Relaxed structures from a DFT study of Cu on Ir's site at the 1/2⟨110⟩ edge dislocation in Ir (Fm-3m)

They can include metastable forms and reference structures, such as a clean host or a free molecule. Learned potentials proposed many of the starting structures, and made any amorphous part.

The defect in the dipole's cell (CuIr743), relaxed in PBEsol with the first 502 atoms held:
744
Lattice="42.242 0 0 0.0701 26.5451 2.3458 0 0 9.383" pbc="T T T"
Ir 19.674 1.133 0.743
Ir 2.668 1.22 0.73
Ir 16.853 1.278 0.72
Ir 5.489 1.352 0.706
Ir 8.315 1.439 0.677
Ir 11.181 1.449 0.669
Ir 14.026 1.4 0.69
Ir 28.224 7.383 0.734
Ir 25.526 7.457 0.736
Ir 22.84 7.565 0.741
Ir 41.702 7.654 0.747
Ir 30.897 0.72 0.81
Ir 33.708 0.748 0.805
Ir 28.086 0.762 0.802
Ir 36.507 0.834 0.788
Ir 25.286 0.861 0.784
Ir 22.484 0.992 0.763
Ir 39.303 0.955 0.769
Ir 42.103 1.085 0.75
Ir 20.177 7.7 0.76
Ir 2.107 7.796 0.775
Ir 17.555 7.863 0.803
Ir 4.707 7.96 0.83
Ir 7.276 8.044 0.896
Ir 9.841 8.022 0.949
Ir 12.414 8.031 0.931
Ir 14.977 8.009 0.867
Ir 6.8 3.602 1.431
Ir 9.733 3.622 1.377
Ir 12.665 3.618 1.392
Ir 26.747 3.003 1.547
Ir 23.969 3.109 1.533
Ir 37.836 3.08 1.538
Ir 21.181 3.238 1.515
Ir 40.616 3.198 1.523
Ir 1.162 3.329 1.503
Ir 18.383 3.382 1.49
Ir 3.962 3.468 1.474
Ir 15.565 3.534 1.456
Ir 24.257 9.728 1.515
Ir 21.604 9.854 1.529
Ir 21.813 16.566 1.547
Ir 29.52 2.937 1.554
Ir 32.292 2.931 1.555
Ir 35.063 2.984 1.55
Ir 18.97 10.005 1.554
Ir 3.313 10.1 1.57
Ir 5.931 10.223 1.606
Ir 13.737 10.248 1.623
Ir 16.351 10.158 1.589
Ir 8.541 10.271 1.633
Ir 11.137 10.272 1.638
Ir 19.172 16.71 1.567
Ir 16.514 16.827 1.579
Ir 5.818 16.881 1.584
Ir 8.494 16.936 1.588
Ir 11.169 16.945 1.59
Ir 13.844 16.908 1.586
Ir 8.284 5.759 2.011
Ir 11.192 5.761 1.983
Ir 14.15 5.728 2.069
Ir 17.116 5.632 2.23
Ir 5.264 5.703 2.182
Ir 30.916 5.138 2.314
Ir 25.435 5.249 2.306
Ir 28.178 5.171 2.312
Ir 33.652 5.159 2.313
Ir 36.393 5.227 2.308
Ir 39.138 5.327 2.3
Ir 22.684 5.359 2.296
Ir 41.892 5.447 2.288
Ir 19.923 5.49 2.277
Ir 2.424 5.579 2.26
Ir 22.99 12.017 2.301
Ir 20.355 12.164 2.323
Ir 23.235 18.714 2.306
Ir 20.597 18.867 2.339
Ir 21.048 25.434 2.341
Ir 40.864 25.39 2.347
Ir 1.424 25.523 2.329
Ir 4.221 25.648 2.309
Ir 18.241 25.573 2.321
Ir 7.017 25.749 2.291
Ir 15.44 25.696 2.301
Ir 9.823 25.798 2.282
Ir 12.638 25.779 2.285
Ir 17.726 12.317 2.352
Ir 4.569 12.395 2.368
Ir 15.094 12.433 2.383
Ir 7.204 12.476 2.398
Ir 9.835 12.503 2.415
Ir 12.462 12.49 2.409
Ir 17.926 18.993 2.353
Ir 4.428 19.056 2.357
Ir 7.128 19.131 2.358
Ir 15.235 19.091 2.356
Ir 9.832 19.166 2.358
Ir 12.534 19.152 2.358
Ir 26.69 25.154 2.39
Ir 23.864 25.29 2.364
Ir 6.901 1.404 3.036
Ir 12.611 1.437 3.022
Ir 9.741 1.451 3.015
Ir 26.686 0.806 3.139
Ir 35.109 0.785 3.143
Ir 23.885 0.924 3.119
Ir 37.904 0.892 3.124
Ir 40.702 1.019 3.105
Ir 21.08 1.062 3.099
Ir 1.263 1.153 3.086
Ir 18.266 1.205 3.077
Ir 4.078 1.289 3.065
Ir 15.44 1.345 3.052
Ir 26.874 7.415 3.08
Ir 24.181 7.507 3.083
Ir 21.505 7.63 3.094
Ir 0.788 7.722 3.104
Ir 18.86 7.777 3.123
Ir 3.413 7.877 3.145
Ir 21.742 14.33 3.109
Ir 19.109 14.479 3.132
Ir 16.465 14.604 3.149
Ir 19.435 21.139 3.143
Ir 2.979 21.211 3.135
Ir 5.723 21.307 3.128
Ir 13.938 21.339 3.125
Ir 16.682 21.254 3.132
Ir 8.463 21.368 3.123
Ir 11.2 21.38 3.123
Ir 29.49 0.733 3.153
Ir 32.305 0.725 3.155
Ir 16.264 7.949 3.179
Ir 5.994 8.019 3.209
Ir 13.695 8.034 3.247
Ir 5.849 14.661 3.157
Ir 8.505 14.715 3.168
Ir 11.159 14.723 3.171
Ir 13.813 14.687 3.163
Ir 25.017 20.865 3.222
Ir 22.2 21.005 3.166
Ir 8.557 8.041 3.273
Ir 11.129 8.018 3.297
Ir 8.262 3.624 3.741
Ir 11.193 3.619 3.722
Ir 19.783 3.308 3.849
Ir 2.56 3.398 3.836
Ir 5.374 3.54 3.803
Ir 16.979 3.456 3.82
Ir 14.134 3.597 3.773
Ir 30.906 2.926 3.9
Ir 28.134 2.964 3.897
Ir 33.677 2.951 3.899
Ir 36.449 3.028 3.89
Ir 25.36 3.052 3.886
Ir 39.225 3.137 3.877
Ir 22.576 3.172 3.871
Ir 42.009 3.262 3.859
Ir 25.59 9.676 3.856
Ir 22.928 9.787 3.867
Ir 20.285 9.927 3.886
Ir 2.001 10.024 3.9
Ir 17.659 10.085 3.916
Ir 4.623 10.17 3.934
Ir 23.126 16.487 3.878
Ir 20.495 16.641 3.904
Ir 4.482 16.838 3.927
Ir 17.845 16.773 3.92
Ir 7.156 16.914 3.933
Ir 9.832 16.946 3.935
Ir 12.507 16.933 3.934
Ir 15.18 16.873 3.929
Ir 1.507 23.342 3.911
Ir 20.944 23.258 3.926
Ir 18.154 23.39 3.906
Ir 4.286 23.459 3.897
Ir 7.058 23.548 3.886
Ir 15.374 23.501 3.892
Ir 9.83 23.593 3.882
Ir 12.601 23.575 3.884
Ir 15.043 10.213 3.953
Ir 7.238 10.257 3.968
Ir 9.84 10.274 3.984
Ir 12.435 10.265 3.979
Ir 23.743 23.113 3.952
Ir 9.744 5.763 4.33
Ir 6.777 5.737 4.43
Ir 12.648 5.752 4.35
Ir 15.676 5.691 4.517
Ir 24.061 5.301 4.647
Ir 37.765 5.274 4.65
Ir 21.305 5.423 4.634
Ir 40.514 5.385 4.641
Ir 1.031 5.513 4.623
Ir 3.833 5.646 4.58
Ir 18.526 5.561 4.604
Ir 24.311 11.953 4.638
Ir 5.619 25.703 4.646
Ir 14.04 25.745 4.637
Ir 8.418 25.781 4.63
Ir 11.232 25.798 4.628
Ir 29.547 5.148 4.66
Ir 32.284 5.142 4.66
Ir 26.807 5.205 4.655
Ir 35.022 5.188 4.657
Ir 21.671 12.089 4.657
Ir 19.04 12.241 4.683
Ir 3.253 12.332 4.699
Ir 5.886 12.443 4.729
Ir 16.41 12.382 4.713
Ir 13.778 12.468 4.744
Ir 21.922 18.794 4.672
Ir 19.265 18.933 4.693
Ir 16.582 19.046 4.701
Ir 5.777 19.098 4.703
Ir 13.885 19.127 4.703
Ir 8.48 19.154 4.704
Ir 11.183 19.165 4.704
Ir 25.277 25.217 4.721
Ir 22.454 25.363 4.698
Ir 19.644 25.504 4.677
Ir 42.266 25.457 4.684
Ir 2.823 25.587 4.665
Ir 16.84 25.638 4.656
Ir 8.52 12.495 4.755
Ir 11.148 12.501 4.761
Ir 28.104 25.104 4.752
Ir 19.675 1.132 5.434
Ir 42.103 1.085 5.442
Ir 2.668 1.22 5.422
Ir 16.853 1.279 5.411
Ir 5.489 1.353 5.398
Ir 8.315 1.439 5.369
Ir 11.181 1.449 5.36
Ir 14.027 1.4 5.381
Ir 28.224 7.383 5.425
Ir 25.526 7.457 5.427
Ir 22.84 7.565 5.433
Ir 41.702 7.653 5.439
Ir 23.057 14.252 5.441
Ir 30.897 0.719 5.501
Ir 33.708 0.748 5.496
Ir 28.086 0.762 5.494
Ir 36.507 0.834 5.479
Ir 25.286 0.861 5.475
Ir 22.484 0.992 5.455
Ir 39.303 0.955 5.46
Ir 20.177 7.7 5.451
Ir 2.107 7.796 5.467
Ir 17.555 7.863 5.494
Ir 4.706 7.96 5.521
Ir 20.427 14.406 5.467
Ir 17.789 14.546 5.487
Ir 4.521 14.617 5.497
Ir 7.177 14.694 5.509
Ir 9.832 14.725 5.517
Ir 12.485 14.711 5.514
Ir 15.139 14.652 5.502
Ir 23.603 20.935 5.532
Ir 20.814 21.075 5.497
Ir 18.057 21.2 5.483
Ir 4.352 21.263 5.477
Ir 7.094 21.343 5.471
Ir 15.309 21.3 5.474
Ir 9.832 21.38 5.468
Ir 12.568 21.366 5.469
Ir 7.276 8.044 5.588
Ir 9.841 8.022 5.641
Ir 12.414 8.031 5.622
Ir 14.977 8.009 5.559
Ir 15.564 3.534 6.148
Ir 6.8 3.602 6.122
Ir 9.733 3.622 6.068
Ir 12.665 3.618 6.084
Ir 29.52 2.937 6.245
Ir 32.292 2.931 6.246
Ir 26.747 3.003 6.238
Ir 35.063 2.984 6.241
Ir 23.969 3.109 6.225
Ir 37.836 3.08 6.229
Ir 21.181 3.238 6.207
Ir 40.616 3.198 6.214
Ir 1.162 3.329 6.194
Ir 18.384 3.381 6.181
Ir 3.962 3.468 6.166
Ir 24.257 9.728 6.206
Ir 21.604 9.854 6.221
Ir 18.97 10.005 6.245
Ir 21.813 16.566 6.238
Ir 2.897 23.403 6.249
Ir 16.763 23.449 6.244
Ir 5.673 23.508 6.236
Ir 13.988 23.544 6.232
Ir 8.444 23.577 6.229
Ir 11.215 23.592 6.228
Ir 3.313 10.1 6.262
Ir 5.931 10.223 6.298
Ir 13.737 10.248 6.314
Ir 16.351 10.158 6.28
Ir 8.541 10.271 6.324
Ir 11.137 10.272 6.33
Ir 19.172 16.71 6.259
Ir 16.514 16.827 6.271
Ir 5.818 16.881 6.276
Ir 8.494 16.936 6.28
Ir 11.169 16.945 6.281
Ir 13.844 16.908 6.277
Ir 25.15 23.037 6.315
Ir 22.343 23.187 6.283
Ir 19.548 23.326 6.261
Ir 8.284 5.759 6.702
Ir 11.192 5.761 6.675
Ir 14.15 5.728 6.76
Ir 17.116 5.632 6.922
Ir 5.264 5.703 6.873
Ir 30.916 5.138 7.006
Ir 25.435 5.249 6.998
Ir 28.178 5.17 7.004
Ir 33.652 5.159 7.005
Ir 36.393 5.227 7
Ir 39.138 5.327 6.992
Ir 22.684 5.359 6.987
Ir 41.892 5.447 6.98
Ir 19.923 5.49 6.968
Ir 2.424 5.579 6.952
Ir 22.99 12.017 6.993
Ir 20.355 12.164 7.015
Ir 17.726 12.317 7.043
Ir 23.235 18.714 6.997
Ir 20.597 18.867 7.031
Ir 17.926 18.993 7.044
Ir 4.428 19.056 7.048
Ir 7.128 19.131 7.049
Ir 15.235 19.091 7.048
Ir 9.832 19.166 7.05
Ir 12.534 19.152 7.049
Ir 21.048 25.434 7.033
Ir 40.864 25.39 7.039
Ir 1.424 25.523 7.02
Ir 4.221 25.648 7.001
Ir 18.241 25.573 7.013
Ir 7.017 25.749 6.983
Ir 15.441 25.696 6.992
Ir 9.823 25.798 6.973
Ir 12.638 25.779 6.977
Ir 4.569 12.395 7.059
Ir 15.094 12.433 7.075
Ir 7.204 12.476 7.089
Ir 9.835 12.503 7.106
Ir 12.462 12.49 7.101
Ir 26.691 25.154 7.082
Ir 23.864 25.29 7.055
Ir 15.44 1.345 7.743
Ir 6.901 1.405 7.728
Ir 12.611 1.437 7.714
Ir 9.741 1.451 7.706
Ir 29.49 0.733 7.845
Ir 32.305 0.726 7.846
Ir 26.686 0.806 7.831
Ir 35.109 0.785 7.834
Ir 23.885 0.924 7.811
Ir 37.904 0.892 7.816
Ir 40.702 1.019 7.797
Ir 21.08 1.062 7.791
Ir 1.264 1.153 7.778
Ir 18.266 1.205 7.769
Ir 4.078 1.289 7.756
Ir 26.874 7.415 7.772
Ir 24.181 7.507 7.775
Ir 21.505 7.63 7.786
Ir 0.788 7.722 7.796
Ir 18.86 7.777 7.815
Ir 3.413 7.877 7.837
Ir 21.742 14.33 7.801
Ir 19.109 14.479 7.824
Ir 16.465 14.604 7.841
Ir 5.849 14.661 7.849
Ir 19.435 21.139 7.835
Ir 2.979 21.211 7.827
Ir 5.723 21.307 7.819
Ir 13.938 21.339 7.817
Ir 16.682 21.254 7.824
Ir 8.463 21.368 7.815
Ir 11.2 21.38 7.814
Ir 16.264 7.949 7.87
Ir 5.994 8.019 7.9
Ir 13.695 8.034 7.938
Ir 8.505 14.715 7.86
Ir 11.159 14.723 7.863
Ir 13.813 14.687 7.855
Ir 25.017 20.865 7.913
Ir 22.2 21.005 7.857
Ir 8.558 8.041 7.964
Ir 11.129 8.018 7.988
Ir 8.262 3.625 8.433
Ir 11.194 3.619 8.413
Ir 19.783 3.308 8.541
Ir 2.56 3.398 8.527
Ir 5.374 3.54 8.494
Ir 16.979 3.456 8.511
Ir 14.134 3.597 8.465
Ir 25.59 9.676 8.547
Ir 30.906 2.926 8.592
Ir 28.134 2.964 8.589
Ir 33.677 2.951 8.591
Ir 36.449 3.028 8.582
Ir 25.359 3.052 8.578
Ir 39.225 3.137 8.568
Ir 22.576 3.172 8.562
Ir 42.009 3.262 8.551
Ir 22.928 9.787 8.558
Ir 20.285 9.927 8.577
Ir 2.001 10.024 8.591
Ir 17.659 10.085 8.608
Ir 4.623 10.17 8.625
Ir 15.043 10.213 8.644
Ir 23.126 16.487 8.569
Ir 20.495 16.641 8.596
Ir 4.482 16.838 8.619
Ir 17.845 16.773 8.612
Ir 7.156 16.914 8.624
Ir 9.832 16.946 8.627
Ir 12.507 16.933 8.625
Ir 15.18 16.873 8.62
Ir 23.743 23.113 8.644
Ir 1.507 23.342 8.603
Ir 20.944 23.258 8.617
Ir 18.154 23.39 8.598
Ir 4.286 23.459 8.588
Ir 7.058 23.548 8.577
Ir 15.374 23.501 8.583
Ir 9.83 23.593 8.574
Ir 12.601 23.575 8.575
Ir 7.238 10.257 8.659
Ir 9.84 10.274 8.675
Ir 12.435 10.265 8.671
Ir 9.744 5.764 9.022
Ir 12.648 5.752 9.041
Ir 6.776 5.737 9.122
Ir 15.676 5.691 9.209
Ir 26.807 5.205 9.347
Ir 35.022 5.188 9.348
Ir 24.061 5.301 9.339
Ir 37.765 5.274 9.342
Ir 21.305 5.423 9.326
Ir 40.515 5.385 9.332
Ir 1.031 5.513 9.315
Ir 3.833 5.646 9.271
Ir 18.526 5.561 9.295
Ir 24.311 11.953 9.33
Ir 21.671 12.089 9.349
Ir 16.84 25.638 9.348
Ir 5.619 25.703 9.337
Ir 14.04 25.745 9.329
Ir 8.418 25.781 9.322
Ir 11.232 25.798 9.319
Ir 29.547 5.148 9.351
Ir 32.284 5.142 9.352
Ir 19.04 12.241 9.374
Ir 3.253 12.332 9.39
Ir 5.886 12.443 9.421
Ir 16.41 12.382 9.404
Ir 8.52 12.495 9.446
Ir 13.777 12.468 9.436
Ir 21.922 18.794 9.363
Ir 19.265 18.933 9.385
Ir 16.582 19.046 9.392
Ir 5.777 19.098 9.395
Ir 13.885 19.127 9.395
Ir 8.48 19.154 9.395
Ir 11.183 19.165 9.395
Ir 28.104 25.105 9.444
Ir 25.277 25.217 9.413
Ir 22.454 25.363 9.389
Ir 19.644 25.504 9.369
Ir 42.266 25.457 9.375
Ir 2.823 25.587 9.356
Ir 11.148 12.501 9.452
Ir 23.057 14.252 10.132
Ir 20.427 14.406 10.159
Ir 17.789 14.546 10.179
Ir 4.521 14.617 10.188
Ir 7.177 14.694 10.201
Ir 9.832 14.725 10.209
Ir 12.485 14.711 10.206
Ir 15.139 14.652 10.194
Ir 23.603 20.935 10.224
Ir 20.814 21.075 10.189
Ir 18.057 21.2 10.175
Ir 4.352 21.263 10.168
Ir 7.094 21.343 10.162
Ir 15.309 21.3 10.166
Ir 9.832 21.38 10.16
Ir 12.568 21.366 10.161
Ir 2.897 23.403 10.941
Ir 16.763 23.449 10.936
Ir 5.673 23.508 10.928
Ir 13.988 23.544 10.924
Ir 8.444 23.577 10.92
Ir 11.215 23.592 10.92
Ir 25.15 23.037 11.006
Ir 22.343 23.187 10.975
Ir 19.548 23.326 10.952
Ir 30.926 7.354 0.732
Ir 33.63 7.372 0.733
Ir 36.332 7.435 0.734
Ir 39.026 7.533 0.736
Ir 26.925 9.635 1.507
Ir 29.598 9.582 1.503
Ir 32.273 9.574 1.502
Ir 34.949 9.617 1.505
Ir 37.622 9.696 1.511
Ir 40.283 9.813 1.523
Ir 0.685 9.951 1.541
Ir 32.281 16.245 1.453
Ir 27.067 16.293 1.477
Ir 29.674 16.253 1.454
Cu 34.863 16.253 1.472
Ir 24.439 16.409 1.514
Ir 37.445 16.372 1.511
Ir 40.08 16.519 1.541
Ir 0.478 16.663 1.564
Ir 3.147 16.787 1.577
Ir 30.967 18.504 2.135
Ir 25.828 18.546 2.246
Ir 28.397 18.485 2.179
Ir 33.552 18.467 2.164
Ir 36.077 18.511 2.237
Ir 28.291 11.825 2.272
Ir 30.945 11.798 2.265
Ir 33.598 11.81 2.27
Ir 25.636 11.899 2.285
Ir 36.252 11.871 2.282
Ir 38.902 11.981 2.296
Ir 41.543 12.116 2.316
Ir 1.936 12.261 2.339
Ir 38.674 18.67 2.302
Ir 41.31 18.822 2.338
Ir 1.735 18.949 2.352
Ir 29.523 25.076 2.417
Ir 32.392 25.073 2.422
Ir 35.229 25.129 2.394
Ir 38.05 25.251 2.368
Ir 29.641 14.028 3.024
Ir 32.272 14.028 3.017
Ir 27.007 14.074 3.048
Ir 29.575 7.362 3.079
Ir 32.278 7.357 3.079
Ir 34.981 7.398 3.079
Ir 37.68 7.48 3.08
Ir 40.367 7.59 3.086
Ir 34.896 14.043 3.051
Ir 37.521 14.149 3.07
Ir 24.373 14.18 3.079
Ir 40.158 14.286 3.102
Ir 0.552 14.429 3.126
Ir 3.195 14.561 3.143
Ir 0.225 21.094 3.146
Ir 36.894 20.819 3.218
Ir 39.702 20.963 3.171
Ir 28.016 20.781 3.394
Ir 33.854 20.766 3.414
Ir 30.953 20.758 3.452
Ir 30.936 9.574 3.847
Ir 33.611 9.588 3.849
Ir 25.748 16.342 3.841
Ir 28.361 16.266 3.811
Ir 30.966 16.252 3.8
Ir 33.565 16.25 3.799
Ir 36.16 16.308 3.836
Ir 28.261 9.602 3.85
Ir 36.287 9.649 3.854
Ir 38.954 9.752 3.861
Ir 41.607 9.879 3.877
Ir 38.776 16.447 3.877
Ir 41.411 16.594 3.903
Ir 1.816 16.728 3.917
Ir 40.961 23.213 3.93
Ir 35.334 22.926 3.993
Ir 26.57 22.961 3.988
Ir 38.155 23.068 3.955
Ir 29.486 22.9 4.051
Ir 32.407 22.901 4.059
Ir 29.678 18.495 4.494
Ir 32.251 18.498 4.484
Ir 34.811 18.471 4.543
Ir 29.617 11.804 4.613
Ir 32.271 11.798 4.612
Ir 34.925 11.835 4.622
Ir 26.963 11.855 4.623
Ir 37.579 11.922 4.635
Ir 27.112 18.5 4.557
Ir 24.537 18.625 4.624
Ir 37.381 18.586 4.615
Ir 40.225 12.045 4.651
Ir 0.62 12.187 4.672
Ir 39.988 18.749 4.668
Ir 0.4 18.889 4.693
Ir 3.08 19.006 4.701
Ir 36.639 25.184 4.725
Ir 39.46 25.322 4.703
Ir 30.955 25.071 4.771
Ir 33.819 25.089 4.754
Ir 30.926 7.353 5.425
Ir 33.63 7.373 5.425
Ir 36.331 7.436 5.426
Ir 39.025 7.533 5.428
Ir 28.323 14.043 5.379
Ir 30.952 14.019 5.365
Ir 33.58 14.032 5.379
Ir 25.689 14.118 5.409
Ir 36.211 14.092 5.407
Ir 38.844 14.211 5.433
Ir 41.477 14.357 5.46
Ir 1.873 14.498 5.48
Ir 38.297 20.895 5.539
Ir 41.089 21.029 5.5
Ir 1.604 21.155 5.486
Ir 26.485 20.815 5.642
Ir 35.397 20.787 5.661
Ir 29.5 20.762 5.788
Ir 32.391 20.758 5.795
Ir 32.258 16.246 6.143
Ir 29.66 16.253 6.145
Ir 26.925 9.634 6.198
Ir 29.598 9.582 6.194
Ir 32.273 9.575 6.193
Ir 34.949 9.623 6.192
Ir 37.622 9.698 6.202
Ir 40.282 9.813 6.215
Ir 0.685 9.95 6.232
Ir 27.054 16.293 6.169
Ir 34.858 16.273 6.166
Ir 24.438 16.409 6.205
Ir 37.469 16.369 6.204
Ir 40.096 16.521 6.235
Ir 0.49 16.664 6.256
Ir 3.147 16.787 6.269
Ir 36.755 23.002 6.318
Ir 39.564 23.144 6.287
Ir 0.114 23.28 6.265
Ir 28.012 22.911 6.366
Ir 30.948 22.901 6.41
Ir 33.888 22.895 6.373
Ir 30.963 18.504 6.827
Ir 25.826 18.548 6.938
Ir 28.394 18.483 6.871
Ir 33.532 18.474 6.863
Ir 36.096 18.513 6.926
Ir 28.289 11.823 6.963
Ir 30.943 11.796 6.955
Ir 33.596 11.811 6.966
Ir 25.636 11.898 6.976
Ir 36.253 11.873 6.977
Ir 38.903 11.981 6.987
Ir 41.544 12.115 7.007
Ir 1.936 12.261 7.03
Ir 38.678 18.67 6.995
Ir 41.311 18.822 7.03
Ir 1.738 18.95 7.044
Ir 29.522 25.077 7.11
Ir 32.396 25.069 7.111
Ir 35.228 25.129 7.088
Ir 38.051 25.253 7.058
Ir 29.638 14.026 7.717
Ir 32.264 14.021 7.717
Ir 27.005 14.074 7.739
Ir 34.895 14.059 7.743
Ir 29.576 7.363 7.771
Ir 32.277 7.358 7.77
Ir 34.981 7.399 7.77
Ir 37.681 7.481 7.772
Ir 40.366 7.591 7.778
Ir 37.529 14.146 7.77
Ir 24.373 14.18 7.771
Ir 40.16 14.284 7.796
Ir 0.553 14.429 7.817
Ir 3.196 14.561 7.835
Ir 0.226 21.094 7.837
Ir 36.87 20.829 7.928
Ir 39.7 20.962 7.86
Ir 28.015 20.782 8.085
Ir 30.948 20.757 8.148
Ir 33.884 20.764 8.094
Ir 28.262 9.603 8.542
Ir 30.939 9.581 8.54
Ir 33.612 9.588 8.539
Ir 36.285 9.649 8.544
Ir 30.964 16.246 8.483
Ir 25.747 16.341 8.533
Ir 28.36 16.265 8.498
Ir 33.561 16.255 8.503
Ir 36.154 16.316 8.534
Ir 38.95 9.761 8.556
Ir 41.606 9.88 8.568
Ir 38.774 16.442 8.561
Ir 41.41 16.594 8.59
Ir 1.816 16.728 8.609
Ir 38.163 23.072 8.647
Ir 40.961 23.213 8.621
Ir 29.483 22.9 8.745
Ir 32.421 22.892 8.743
Ir 35.336 22.937 8.688
Ir 26.57 22.962 8.68
Ir 27.113 18.499 9.248
Ir 29.678 18.492 9.188
Ir 32.255 18.476 9.192
Ir 34.807 18.489 9.237
Ir 29.616 11.805 9.305
Ir 32.272 11.801 9.305
Ir 34.925 11.834 9.315
Ir 26.963 11.856 9.315
Ir 37.576 11.928 9.328
Ir 40.225 12.046 9.343
Ir 24.537 18.626 9.316
Ir 37.376 18.576 9.316
Ir 0.619 12.188 9.363
Ir 39.986 18.748 9.361
Ir 0.399 18.888 9.384
Ir 3.08 19.006 9.393
Ir 33.815 25.09 9.448
Ir 36.641 25.187 9.416
Ir 39.459 25.322 9.394
Ir 30.961 25.067 9.458
Ir 28.323 14.043 10.07
Ir 30.954 14.022 10.058
Ir 33.584 14.032 10.071
Ir 25.69 14.12 10.102
Ir 36.207 14.091 10.1
Ir 38.839 14.217 10.127
Ir 41.476 14.357 10.152
Ir 1.872 14.499 10.173
Ir 38.299 20.891 10.225
Ir 41.088 21.029 10.192
Ir 1.602 21.155 10.178
Ir 26.485 20.814 10.333
Ir 35.361 20.789 10.372
Ir 29.501 20.762 10.479
Ir 32.398 20.752 10.478
Ir 36.756 22.999 11.007
Ir 39.564 23.144 10.978
Ir 0.114 23.279 10.957
Ir 28.01 22.91 11.058
Ir 30.954 22.9 11.097
Ir 33.877 22.902 11.071
